Relaxed point defects in Br4Mg2As2BiSb (R3m)

Each is one defect in a periodic cell, named by the atoms that it adds and removes. Nearby atoms may have rearranged, and its site needn't be the most stable one. Unless it was free, the lattice is the bulk crystal's, which may come from another functional.

One Br vacancy (As14Bi7Br27Mg14Sb7, charge -1), relaxed in r2SCAN+rVV10:
69
Lattice="-7.7316 -6.6957 0 1.9329 -10.0436 0 -3.8658 -2.2319 22.566" pbc="T T T"
Br -3.864 -13.392 0.092
Br -5.797 -10.046 0.089
Br -1.932 -10.046 0.09
Br -7.731 -6.696 0.089
Br -3.864 -6.696 0.09
Br 0.003 -6.696 0.09
Br -1.931 -3.349 0.091
Mg -5.797 -12.275 1.594
Mg -1.931 -12.275 1.595
Mg -3.865 -8.927 1.592
Mg 0.001 -8.928 1.592
Mg -5.797 -5.579 1.593
Mg -1.93 -5.579 1.593
Mg 0.002 -2.231 1.592
Br -5.799 -14.508 3.055
Br -3.865 -11.156 3.056
Br 0.002 -11.158 3.056
Br -5.798 -7.81 3.055
Br -1.932 -7.81 3.055
Br -3.862 -4.464 3.056
Br 0.002 -4.461 3.056
As -3.856 -13.394 6.347
As -5.798 -10.031 6.419
As -1.924 -10.04 6.394
As -7.719 -6.701 6.424
As -3.863 -6.7 6.398
As 0.005 -6.691 6.383
As -1.913 -3.335 6.414
Bi -5.795 -12.292 7.95
Bi -1.967 -12.279 7.956
Bi -7.742 -8.923 8.011
Bi -3.868 -8.927 7.98
Bi -0.018 -8.913 7.972
Bi -1.947 -5.582 7.966
Bi -5.802 -5.55 7.968
Br -7.716 -11.272 11.285
Br -0.114 -11.107 11.282
Br -5.704 -7.732 11.29
Br -1.933 -7.807 11.415
Br -5.777 -14.585 11.462
Br -3.953 -11.137 11.474
Br -3.811 -4.401 11.467
Mg -7.683 -13.431 12.881
Mg -3.871 -13.387 12.902
Mg -1.995 -10.06 12.888
Mg -3.851 -6.622 12.887
Mg -9.31 -9.834 13.037
Mg -6.152 -9.832 13.037
Mg -7.736 -7.093 13.033
Br -7.745 -15.687 14.356
Br -5.836 -12.257 14.383
Br -1.908 -12.258 14.382
Br -3.918 -8.856 14.356
Br -5.809 -5.609 14.382
Br -1.855 -5.55 14.354
As -5.788 -14.521 17.572
As -3.862 -11.16 17.571
As -7.721 -11.143 17.582
As -9.635 -7.83 17.573
As -5.809 -7.831 17.569
As -1.92 -7.818 17.558
As -3.851 -4.465 17.568
Sb -1.933 -10.049 19.048
Sb -3.88 -6.705 19.044
Sb -7.74 -13.392 19.053
Sb -3.873 -13.395 19.059
Sb -9.677 -10.048 19.08
Sb -5.803 -10.046 19.082
Sb -7.741 -6.701 19.077

One As vacancy (As13Bi7Br28Mg14Sb7, charge +1), relaxed in r2SCAN+rVV10:
69
Lattice="-7.7316 -6.6957 0 1.9329 -10.0436 0 -3.8658 -2.2319 22.566" pbc="T T T"
Br -3.864 -13.392 0.115
Br -5.792 -10.048 0.118
Br -1.936 -10.044 0.119
Br -7.729 -6.698 0.111
Br -3.865 -6.7 0.119
Br -0.001 -6.698 0.113
Br -1.93 -3.349 0.113
Mg -5.797 -12.282 1.591
Mg -1.929 -12.275 1.591
Mg -3.868 -8.927 1.602
Mg -0.001 -8.927 1.587
Mg -5.798 -5.58 1.59
Mg -1.933 -5.58 1.591
Mg 0.007 -2.233 1.587
Br -5.801 -14.518 3.085
Br -3.868 -11.163 3.09
Br 0.013 -11.155 3.078
Br -5.802 -7.804 3.096
Br -1.935 -7.811 3.094
Br -3.864 -4.457 3.082
Br 0.004 -4.468 3.08
As -4.014 -13.459 6.334
As -1.875 -10.146 6.262
As -5.823 -9.925 6.323
As 0.039 -6.751 6.329
As -1.874 -3.269 6.274
As -3.928 -6.529 6.426
Bi 0.194 -9.15 7.823
Bi -1.985 -12.378 7.887
Bi -3.777 -8.907 7.869
Bi -7.773 -8.795 7.908
Bi -5.871 -12.218 7.951
Bi -5.959 -5.583 7.997
Bi -1.835 -5.525 7.953
Br -5.802 -14.505 11.384
Br -7.728 -11.154 11.393
Br -3.863 -11.163 11.38
Br -9.666 -7.818 11.382
Br -5.796 -7.82 11.363
Br -1.92 -7.815 11.36
Br -3.867 -4.471 11.372
Mg -7.733 -13.392 12.917
Mg -3.865 -13.391 12.915
Mg -5.792 -10.045 12.916
Mg -1.931 -10.043 12.907
Mg -7.73 -6.699 12.909
Mg -3.86 -6.7 12.897
Mg -1.932 -3.347 12.919
Br -3.86 -8.922 14.347
Br -5.794 -5.586 14.345
Br -7.731 -15.625 14.352
Br -5.797 -12.276 14.358
Br -1.933 -12.276 14.354
Br -7.725 -8.924 14.355
Br -1.937 -5.582 14.351
As -5.79 -14.509 17.65
As -7.723 -11.16 17.65
As -3.857 -11.16 17.648
As -9.659 -7.813 17.649
As -3.859 -4.466 17.649
As -5.79 -7.813 17.65
As -1.926 -7.813 17.652
Sb -7.741 -13.39 19.137
Sb -3.875 -13.389 19.137
Sb -9.676 -10.043 19.136
Sb -5.807 -10.043 19.139
Sb -1.944 -10.043 19.139
Sb -7.744 -6.696 19.136
Sb -3.877 -6.694 19.139

One As vacancy (As13Bi7Br28Mg14Sb7, charge -1), relaxed in r2SCAN+rVV10:
69
Lattice="-7.7316 -6.6957 0 1.9329 -10.0436 0 -3.8658 -2.2319 22.566" pbc="T T T"
Br -3.862 -13.394 0.08
Br -1.952 -10.053 0.071
Br -5.793 -10.046 0.09
Br -7.724 -6.71 0.06
Br -3.865 -6.707 0.078
Br 0.002 -6.695 0.059
Br -1.927 -3.35 0.08
Mg -5.793 -12.282 1.598
Mg -1.931 -12.277 1.6
Mg -3.87 -8.929 1.618
Mg -0.012 -8.93 1.555
Mg -5.794 -5.591 1.586
Mg -1.925 -5.587 1.59
Mg 0.006 -2.236 1.602
Br -5.816 -14.535 3.004
Br 0.008 -11.137 3.02
Br -1.931 -7.817 3.036
Br -3.852 -4.47 3.028
Br 0.011 -4.483 3.038
Br -3.863 -11.165 3.057
Br -5.806 -7.801 3.063
As -3.983 -13.634 6.067
As -1.754 -3.138 6.115
As 0.099 -6.911 6.313
As -1.88 -10.116 6.356
As -5.859 -9.919 6.363
As -3.744 -6.604 6.409
Bi -1.997 -12.544 7.657
Bi -5.728 -12.322 7.748
Bi -6.025 -5.791 7.714
Bi -7.781 -8.5 7.8
Bi -1.661 -5.396 7.768
Bi -3.793 -8.927 7.875
Bi -0.134 -8.973 8.133
Br -7.751 -17.853 11.464
Br -5.813 -14.498 11.466
Br -7.728 -11.152 11.465
Br -3.867 -11.151 11.453
Br -5.802 -7.804 11.46
Br -1.957 -7.784 11.508
Br -3.869 -4.465 11.459
Mg -3.868 -13.385 12.926
Mg -5.802 -10.036 12.937
Mg -1.944 -10.03 12.944
Mg -7.74 -6.688 12.929
Mg -1.94 -3.345 12.936
Mg -7.74 -13.38 12.952
Mg -3.875 -6.683 12.962
Br -7.735 -15.619 14.43
Br -5.796 -12.267 14.425
Br -1.942 -12.268 14.422
Br -7.738 -8.915 14.419
Br -3.882 -8.927 14.439
Br -5.811 -5.568 14.426
Br -1.935 -5.556 14.445
As -5.79 -14.507 17.67
As -7.724 -11.158 17.664
As -3.859 -11.161 17.67
As -9.657 -7.812 17.669
As -5.794 -7.809 17.668
As -1.929 -7.813 17.665
As -3.863 -4.463 17.668
Sb -7.747 -13.39 19.154
Sb -3.878 -13.391 19.162
Sb -9.677 -10.048 19.156
Sb -5.813 -10.042 19.158
Sb -1.945 -10.043 19.158
Sb -7.744 -6.695 19.161
Sb -3.878 -6.695 19.157

One Mg vacancy (As14Bi7Br28Mg13Sb7, charge -2), relaxed in r2SCAN+rVV10:
69
Lattice="-7.7316 -6.6957 0 1.9329 -10.0436 0 -3.8658 -2.2319 22.566" pbc="T T T"
Br -3.863 -13.394 0.117
Br -5.796 -10.045 0.117
Br -1.931 -10.045 0.116
Br -7.73 -6.697 0.115
Br -3.864 -6.697 0.116
Br 0.002 -6.698 0.116
Br -1.932 -3.35 0.116
Mg -5.796 -12.277 1.621
Mg -1.931 -12.276 1.622
Mg -3.864 -8.927 1.622
Mg 0.001 -8.929 1.62
Mg -5.797 -5.58 1.62
Mg -1.931 -5.58 1.62
Mg 0.002 -2.232 1.62
Br -5.799 -14.508 3.085
Br -3.864 -11.159 3.087
Br 0.003 -11.159 3.088
Br -5.798 -7.809 3.086
Br -1.932 -7.81 3.087
Br -3.863 -4.464 3.087
Br 0.002 -4.463 3.086
As -3.858 -13.404 6.509
As -5.793 -10.019 6.512
As -1.905 -10.033 6.521
As -3.863 -6.686 6.548
As 0.017 -6.702 6.537
As -1.909 -3.331 6.531
As -7.715 -6.683 6.575
Bi -5.794 -12.255 8.086
Bi -1.952 -12.271 8.089
Bi -7.73 -8.926 8.133
Bi -3.867 -8.935 8.101
Bi -0.015 -8.92 8.14
Bi -5.801 -5.557 8.142
Bi -1.934 -5.567 8.1
Br -5.798 -14.418 11.327
Br -0.089 -11.216 11.314
Br -5.719 -7.857 11.328
Br -7.733 -11.17 11.367
Br -3.87 -11.162 11.441
Br -1.937 -7.807 11.371
Br -3.859 -4.468 11.372
Mg -7.679 -13.487 12.879
Mg -3.921 -13.484 12.875
Mg -1.828 -10.051 12.873
Mg -5.849 -9.953 12.873
Mg -3.971 -6.692 12.881
Mg -1.876 -3.259 12.879
Br -5.795 -12.269 14.344
Br -1.938 -12.277 14.341
Br -3.861 -8.937 14.342
Br -1.93 -5.58 14.267
Br -7.8 -15.588 14.374
Br -7.73 -9.008 14.376
Br -5.721 -5.533 14.387
As -5.797 -14.515 17.435
As -9.662 -7.828 17.434
As -5.79 -7.823 17.435
As -7.733 -11.179 17.459
As -3.861 -11.17 17.455
As -1.933 -7.811 17.458
As -3.848 -4.47 17.459
Sb -7.74 -13.41 18.948
Sb -3.883 -13.405 18.933
Sb -5.816 -10.05 18.932
Sb -1.939 -10.051 18.931
Sb -7.747 -6.706 18.915
Sb -3.889 -6.7 18.945
Sb -9.672 -10.043 18.951

One Bi vacancy (As14Bi6Br28Mg14Sb7, charge -1, atomic moments summing to 1.2 μB), relaxed in r2SCAN+rVV10:
69
Lattice="-7.7316 -6.6957 0 1.9329 -10.0436 0 -3.8658 -2.2319 22.566" pbc="T T T"
Br -5.79 -16.694 0.073
Br -3.861 -13.348 0.077
Br -5.798 -9.996 0.07
Br -1.937 -9.999 0.073
Br -3.871 -6.653 0.079
Br -0.002 -6.654 0.06
Br -1.936 -3.3 0.074
Mg -5.803 -12.235 1.573
Mg -1.931 -12.226 1.589
Mg -3.872 -8.881 1.587
Mg 0 -8.88 1.573
Mg -5.795 -5.534 1.592
Mg -1.933 -5.532 1.577
Mg 0.004 -2.187 1.577
Br -5.804 -14.47 3.034
Br -3.882 -11.118 3.031
Br 0.012 -11.104 3.03
Br -1.937 -7.763 3.031
Br -3.855 -4.409 3.04
Br 0.001 -4.424 3.02
Br -5.807 -7.762 3.052
As -1.986 -10.106 6.154
As -3.935 -13.501 6.3
As 0.007 -6.719 6.257
As -3.926 -6.559 6.341
As -5.984 -9.899 6.377
As -1.715 -3.141 6.357
Bi 0.181 -9.16 7.589
Bi -1.981 -12.297 7.799
Bi -5.849 -12.243 7.835
As -7.724 -8.952 7.82
Bi -3.834 -8.901 7.786
Bi -1.874 -5.497 7.843
Bi -5.979 -5.658 7.919
Br -7.713 -17.825 11.399
Br -5.789 -14.467 11.41
Br -7.712 -11.124 11.423
Br -3.851 -11.126 11.404
Br -5.782 -7.786 11.4
Br -1.913 -7.772 11.404
Br -3.846 -4.428 11.414
Mg -3.85 -13.356 12.891
Mg -7.717 -13.349 12.9
Mg -5.783 -10.009 12.895
Mg -1.909 -10.007 12.88
Mg -7.718 -6.662 12.878
Mg -3.851 -6.663 12.883
Mg -1.917 -3.31 12.893
Br -7.714 -15.586 14.368
Br -5.776 -12.238 14.379
Br -1.919 -12.234 14.369
Br -7.717 -8.886 14.374
Br -3.845 -8.892 14.368
Br -5.787 -5.547 14.365
Br -1.924 -5.544 14.379
As -7.721 -11.14 17.628
As -9.676 -7.759 17.637
As -5.808 -7.784 17.607
As -3.885 -4.424 17.615
As -5.792 -14.463 17.663
As -3.846 -11.123 17.673
As -1.912 -7.791 17.658
Sb -3.865 -13.367 19.149
Sb -7.745 -13.349 19.143
Sb -9.686 -10.015 19.096
Sb -5.83 -9.996 19.12
Sb -7.736 -6.677 19.124
Sb -3.901 -6.661 19.097
Sb -1.933 -10.009 19.163

One Sb vacancy (As14Bi7Br28Mg14Sb6, charge -1), loosely relaxed in r2SCAN+rVV10:
69
Lattice="-7.7316 -6.6957 0 1.9329 -10.0436 0 -3.8658 -2.2319 22.566" pbc="T T T"
Br -3.855 -13.394 0.072
Br -5.786 -10.036 0.094
Br -1.934 -10.035 0.085
Br -7.731 -6.691 0.081
Br -3.853 -6.676 0.101
Br 0.002 -6.686 0.098
Br -1.928 -3.359 0.091
Mg -5.788 -12.271 1.553
Mg -1.929 -12.271 1.551
Mg -3.861 -8.92 1.563
Mg 0 -8.922 1.557
Mg -5.795 -5.569 1.559
Mg -1.924 -5.573 1.581
Mg 0.006 -2.229 1.555
Br -5.795 -14.501 3.047
Br -3.858 -11.157 3.048
Br 0.005 -11.154 3.044
Br -5.797 -7.801 3.049
Br -1.928 -7.81 3.06
Br -3.865 -4.451 3.057
Br 0.013 -4.455 3.057
As -3.859 -13.39 6.348
As -5.791 -10.044 6.341
As -1.924 -10.044 6.343
As -7.724 -6.693 6.345
As -3.858 -6.694 6.342
As 0.007 -6.695 6.345
As -1.926 -3.348 6.345
Bi -5.812 -12.272 7.921
Bi -1.945 -12.273 7.921
Bi -7.743 -8.927 7.918
Bi -3.878 -8.926 7.915
Bi -0.014 -8.925 7.921
Bi -5.809 -5.579 7.921
Bi -1.945 -5.579 7.922
Br -5.799 -14.51 11.409
Br -7.735 -11.155 11.416
Br -3.876 -11.162 11.415
Br -9.667 -7.81 11.417
Br -5.804 -7.814 11.421
Br -1.945 -7.81 11.409
Br -3.861 -4.46 11.417
Mg -7.739 -13.392 12.928
Mg -3.864 -13.387 12.939
Mg -1.943 -10.04 12.94
Mg -7.731 -6.691 12.949
Mg -3.87 -6.697 12.948
Mg -5.809 -10.046 12.956
Mg -1.934 -3.338 12.951
Br -7.739 -15.615 14.363
Br -5.814 -12.294 14.378
Br -1.932 -12.262 14.386
Br -7.735 -8.915 14.392
Br -3.88 -8.934 14.377
Br -5.791 -5.561 14.373
Br -1.936 -5.574 14.378
As -1.992 -7.846 17.502
As -7.728 -11.084 17.643
As -4.041 -11.338 17.662
As -5.837 -7.551 17.715
As -3.788 -4.271 17.734
As -5.756 -15.435 17.758
As -9.432 -7.457 17.86
Sb -7.685 -13.58 18.892
Sb -2.05 -10.042 19.035
Sb -5.848 -9.9 19.11
Sb -3.783 -6.606 19.076
Sb -4.015 -13.631 19.161
Sb -9.528 -9.863 19.231

One interstitial Br atom (As14Bi7Br29Mg14Sb7, charge -1), relaxed in r2SCAN+rVV10:
71
Lattice="-7.7316 -6.6957 0 1.9329 -10.0436 0 -3.8658 -2.2319 22.566" pbc="T T T"
Mg -5.794 -12.273 1.439
Mg -1.934 -12.276 1.425
Mg -3.86 -8.926 1.431
Mg 0.007 -8.926 1.431
Mg -5.796 -5.577 1.432
Mg -1.931 -5.579 1.432
Mg 0.002 -2.233 1.434
Br -5.793 -14.502 2.875
Br -3.857 -11.155 2.87
Br -0.007 -11.165 2.857
Br -5.796 -7.804 2.865
Br -1.923 -7.81 2.855
Br -3.868 -4.459 2.869
Br 0.004 -4.463 2.871
As -5.791 -9.99 5.936
As -7.811 -6.693 5.911
As -3.83 -6.716 5.926
As -3.873 -13.352 6.044
As -1.91 -9.99 5.976
As -0.034 -6.679 5.984
As -1.925 -3.365 5.951
Bi -7.762 -8.904 7.511
Bi -3.887 -8.912 7.547
Bi -5.835 -5.654 7.476
Bi -5.875 -12.197 7.551
Bi -1.894 -12.226 7.553
Bi -0.008 -8.894 7.574
Bi -1.988 -5.568 7.559
Br -3.887 -13.458 9.875
Br -6.136 -14.696 11.81
Br -7.66 -11.151 11.774
Br -3.821 -10.819 11.782
Br -9.663 -7.873 11.782
Br -5.821 -7.782 11.772
Br -3.532 -4.656 11.798
Br -1.926 -7.818 11.857
Mg -3.861 -13.413 12.489
Mg -7.743 -13.381 13.344
Mg -9.61 -10.063 13.302
Mg -5.778 -10.014 13.281
Mg -1.897 -10.044 13.339
Mg -7.754 -6.73 13.302
Mg -3.854 -6.724 13.33
Br -5.697 -12.31 14.573
Br -1.98 -12.339 14.588
Br -5.801 -5.491 14.568
Br -7.751 -15.671 14.827
Br -7.707 -8.935 14.76
Br -3.874 -8.892 14.811
Br -1.872 -5.583 14.82
As -5.784 -14.51 17.736
As -7.701 -11.173 17.748
As -3.857 -11.171 17.733
As -9.664 -7.832 17.739
As -5.79 -7.799 17.748
As -3.865 -4.469 17.738
As -1.924 -7.812 17.777
Sb -7.723 -13.396 19.24
Sb -3.879 -13.393 19.228
Sb -9.671 -10.061 19.219
Sb -1.947 -10.063 19.229
Sb -5.796 -10.037 19.224
Sb -7.754 -6.697 19.221
Sb -3.886 -6.684 19.243
Br -7.733 -15.624 22.512
Br -9.661 -12.277 22.517
Br -5.795 -12.275 22.508
Br -7.729 -8.927 22.509
Br -3.858 -8.925 22.513
Br -5.798 -5.585 22.512
Br -3.862 -2.234 22.515

One interstitial As atom (As15Bi7Br28Mg14Sb7, charge +1), loosely relaxed in r2SCAN+rVV10:
71
Lattice="-7.7316 -6.6957 0 1.9329 -10.0436 0 -3.8658 -2.2319 22.566" pbc="T T T"
Mg -5.855 -12.284 1.388
Mg -1.951 -12.272 1.378
Mg -3.907 -8.909 1.382
Mg -0.032 -8.935 1.377
Mg -5.846 -5.575 1.425
Mg -1.955 -5.583 1.402
Mg -0.036 -2.238 1.415
Br -3.916 -11.159 2.842
Br -5.872 -14.516 2.879
Br -0.026 -11.151 2.88
Br -5.849 -7.822 2.915
Br -1.959 -7.829 2.867
Br -3.892 -4.456 2.867
Br -0.037 -4.475 2.903
As -1.922 -12.285 5.819
As -3.879 -6.928 5.78
As -3.99 -13.651 5.864
Bi -3.998 -9.794 6.234
As -1.571 -3.611 6.366
As -6.199 -16.557 6.607
As -0.799 -8 6.622
As -6.657 -10.565 6.765
Bi -5.622 -5.869 7.557
Bi -2.307 -5.962 7.816
Bi -5.163 -12.536 8.135
Bi -8.112 -8.727 8.344
As -6.862 -15.006 8.373
Bi -1.792 -12.328 8.495
Bi -2.14 -9.314 8.695
Br -7.528 -10.909 11.581
Br -3.651 -10.893 11.629
Br -5.589 -7.545 11.581
Br -3.659 -4.224 11.634
Br -7.54 -17.577 11.659
Br -5.568 -14.235 11.658
Br -1.705 -7.502 11.701
Mg -9.456 -9.796 13.138
Mg -5.616 -9.766 13.104
Mg -7.512 -6.435 13.141
Mg -7.505 -13.114 13.177
Mg -3.652 -13.141 13.157
Mg -1.73 -9.772 13.192
Mg -3.673 -6.434 13.169
Br -7.514 -15.368 14.597
Br -9.46 -12.005 14.595
Br -5.583 -11.988 14.573
Br -1.732 -12.026 14.582
Br -7.532 -8.676 14.564
Br -3.691 -8.676 14.577
Br -5.599 -5.333 14.595
As -9.555 -14.395 17.674
As -5.685 -14.394 17.681
As -7.618 -11.045 17.678
As -3.755 -11.048 17.685
As -9.551 -7.698 17.675
As -5.693 -7.701 17.678
As -3.754 -4.349 17.682
Sb -7.642 -13.279 19.15
Sb -3.779 -6.586 19.15
Sb -3.774 -13.281 19.159
Sb -9.57 -9.927 19.153
Sb -5.71 -9.93 19.157
Sb -1.838 -9.929 19.151
Sb -7.642 -6.583 19.157
Br -7.765 -15.623 22.509
Br -9.701 -12.266 22.505
Br -5.834 -12.271 22.487
Br -1.949 -12.278 22.506
Br -7.771 -8.91 22.512
Br -3.9 -8.925 22.486
Br -5.819 -5.581 22.501

One interstitial As atom (As15Bi7Br28Mg14Sb7, charge -1), loosely relaxed in r2SCAN+rVV10:
71
Lattice="-7.7316 -6.6957 0 1.9329 -10.0436 0 -3.8658 -2.2319 22.566" pbc="T T T"
Mg -5.885 -12.27 1.412
Mg -2.025 -12.274 1.432
Mg -3.945 -8.921 1.446
Mg -0.081 -8.901 1.441
Mg -2.006 -5.551 1.42
Mg -0.067 -2.206 1.433
Mg -5.863 -5.569 1.486
Br -0.072 -4.417 2.84
Br -5.893 -14.491 2.899
Br -3.985 -11.187 2.852
Br -0.103 -11.121 2.853
Br -5.847 -7.806 2.903
Br -2.01 -7.77 2.863
Br -3.908 -4.441 2.892
As -2.563 -9.792 5.847
As -0.114 -6.321 5.947
As -7.946 -7 5.954
As -3.761 -13.571 6.101
As -1.575 -2.414 6.098
As -6.062 -9.891 6.323
As -3.721 -6.319 6.536
Bi -0.264 -8.805 7.08
Bi -5.727 -12.352 7.534
Bi -2.026 -11.894 7.462
Bi -4.112 -8.719 7.828
Bi -1.624 -5.884 8.211
Bi -7.925 -9.701 8.324
Bi -5.313 -5.067 8.333
As -7.419 -6.776 8.352
Br -5.721 -14.565 11.574
Br -3.784 -11.241 11.555
Br -9.582 -7.904 11.572
Br -5.693 -7.883 11.58
Br -1.846 -7.9 11.61
Br -3.719 -4.534 11.639
Br -7.633 -11.261 11.66
Mg -3.785 -13.459 13.041
Mg -1.847 -10.125 13.036
Mg -7.648 -6.761 13.009
Mg -7.64 -13.484 13.099
Mg -9.567 -10.104 13.112
Mg -5.696 -10.116 13.066
Mg -3.766 -6.778 13.083
Br -7.64 -15.714 14.546
Br -1.866 -12.326 14.55
Br -7.64 -8.973 14.545
Br -5.723 -5.647 14.524
Br -5.692 -12.344 14.564
Br -3.782 -9.014 14.553
Br -1.842 -5.662 14.59
As -5.792 -14.53 17.662
As -7.724 -11.178 17.677
As -3.864 -11.181 17.669
As -9.661 -7.838 17.661
As -5.791 -7.835 17.664
As -1.928 -7.839 17.662
As -3.861 -4.482 17.667
Sb -7.746 -13.419 19.148
Sb -1.945 -10.068 19.15
Sb -7.747 -6.718 19.145
Sb -3.876 -6.715 19.146
Sb -3.881 -13.413 19.151
Sb -9.681 -10.061 19.156
Sb -5.809 -10.059 19.158
Br -7.806 -15.648 22.486
Br -9.733 -12.251 22.465
Br -5.885 -12.264 22.491
Br -1.992 -12.262 22.51
Br -7.812 -8.908 22.493
Br -3.935 -8.92 22.473
Br -5.88 -5.555 22.471

One interstitial As atom (As15Bi7Br28Mg14Sb7, charge -3), loosely relaxed in r2SCAN+rVV10:
71
Lattice="-7.7316 -6.6957 0 1.9329 -10.0436 0 -3.8658 -2.2319 22.566" pbc="T T T"
Br -5.808 -16.731 0.097
Br -3.855 -13.401 0.084
Br -5.783 -10.055 0.093
Br -1.926 -10.048 0.097
Br -3.841 -6.683 0.114
Br 0.011 -6.7 0.103
Br -1.928 -3.35 0.088
Mg -5.787 -12.284 1.57
Mg -1.927 -12.279 1.568
Mg -3.853 -8.931 1.581
Mg 0.004 -8.93 1.586
Mg -5.792 -5.573 1.575
Mg -1.924 -5.575 1.587
Mg 0.008 -2.235 1.561
Br -3.866 -11.171 3.037
Br 0.017 -11.171 3.045
Br -5.793 -7.807 3.035
Br 0.002 -4.464 3.039
Br -5.79 -14.505 3.055
Br -1.919 -7.815 3.055
Br -3.862 -4.448 3.053
As -1.95 -10.11 6.136
As -5.845 -10.066 6.201
As -3.832 -6.659 6.229
As -3.893 -13.419 6.421
As -7.726 -6.661 6.36
As 0.02 -6.676 6.419
As -1.941 -3.364 6.359
Bi -3.878 -8.955 7.713
Bi -1.957 -12.212 7.882
Bi -0.096 -8.983 7.891
Bi -7.716 -8.932 7.872
Bi -1.988 -5.599 7.935
Bi -5.807 -12.203 7.98
Bi -5.77 -5.632 7.963
Br -5.901 -14.582 10.193
Br -0.178 -11.209 11.364
Br -7.692 -11.063 11.39
Br -5.719 -7.794 11.432
Br -3.816 -4.572 11.423
Br -3.96 -11.154 11.5
Br -1.956 -7.9 11.492
Mg -7.808 -6.665 12.546
Mg -7.67 -13.403 12.738
Mg -3.87 -13.457 12.794
Mg -1.932 -3.36 12.967
Mg -2.015 -10.123 13.132
Mg -5.893 -9.985 13.133
Mg -3.796 -6.671 13.166
As -5.795 -14.596 13.743
Br -2.029 -12.492 14.35
Br -7.879 -8.681 14.285
Br -1.666 -5.571 14.341
Br -3.928 -8.917 14.392
Br -8.397 -16.083 15.065
Br -5.907 -11.549 15.063
Br -5.033 -5.8 15.138
As -5.762 -14.503 17.208
As -3.807 -11.085 17.646
As -1.982 -7.779 17.605
As -9.679 -7.922 17.722
As -5.722 -7.855 17.656
As -7.773 -11.012 17.757
As -3.681 -4.401 17.773
Sb -7.646 -13.435 18.924
Sb -3.931 -13.424 18.947
Sb -7.723 -6.579 18.938
Sb -5.757 -10.047 19.199
Sb -1.903 -9.976 19.151
Sb -3.863 -6.672 19.181
Sb -9.62 -9.984 19.434

One interstitial Mg atom (As14Bi7Br28Mg15Sb7, charge +2), loosely relaxed in r2SCAN+rVV10:
71
Lattice="-7.7316 -6.6957 0 1.9329 -10.0436 0 -3.8658 -2.2319 22.566" pbc="T T T"
Br -3.922 -13.44 0.144
Br -1.968 -10.081 0.083
Br -5.794 -10.045 0.072
Br -7.684 -6.717 0.079
Br -3.795 -6.722 0.145
Br -0.008 -6.648 0.082
Br -1.939 -3.278 0.148
Mg 0.002 -8.928 1.332
Mg -2.007 -12.304 1.57
Mg -5.82 -12.229 1.56
Mg -3.892 -8.973 1.559
Mg -5.74 -5.632 1.567
Mg -1.916 -5.505 1.572
Mg 0.058 -2.236 1.559
Br -5.876 -14.559 3.105
Br -3.876 -11.168 3.083
Br 0 -11.068 3.111
Br -1.853 -7.858 3.107
Br -5.786 -7.818 3.078
Br -3.866 -4.464 3.085
Br 0.006 -4.453 3.083
Mg -0.002 -8.941 4.877
As -3.812 -13.368 6.326
As -5.771 -10.035 6.262
As -3.929 -6.709 6.323
As -1.915 -3.379 6.267
As 0.034 -6.83 6.591
As -7.848 -6.626 6.649
As -1.803 -9.938 6.677
Bi -1.87 -12.345 7.945
Bi -5.726 -12.213 7.916
Bi -7.738 -9.047 7.911
Bi -2.023 -5.576 7.894
Bi -3.97 -8.884 7.967
Bi -5.777 -5.505 7.974
Bi 0.007 -8.876 8.414
Br -7.734 -11.172 11.337
Br -3.857 -11.164 11.332
Br -9.662 -7.824 11.348
Br -5.808 -7.807 11.339
Br -3.866 -4.467 11.347
Br -5.779 -14.496 11.37
Br -1.952 -7.803 11.356
Mg -7.732 -13.383 12.898
Mg -3.851 -13.379 12.899
Mg -5.8 -10.047 12.869
Mg -1.939 -10.046 12.888
Mg -7.727 -6.698 12.898
Mg -3.884 -6.691 12.896
Mg -1.926 -3.364 12.887
Br -7.735 -15.622 14.313
Br -5.795 -12.267 14.319
Br -1.92 -12.272 14.321
Br -7.729 -8.933 14.314
Br -3.874 -8.93 14.312
Br -5.802 -5.574 14.329
Br -1.939 -5.584 14.325
As -5.792 -14.515 17.613
As -7.724 -11.167 17.607
As -3.858 -11.162 17.596
As -9.655 -7.809 17.615
As -5.797 -7.81 17.614
As -1.933 -7.814 17.612
As -3.858 -4.465 17.611
Sb -7.745 -13.397 19.09
Sb -3.878 -13.386 19.085
Sb -9.671 -10.042 19.09
Sb -5.806 -10.048 19.083
Sb -1.951 -10.046 19.089
Sb -7.744 -6.695 19.104
Sb -3.882 -6.693 19.092
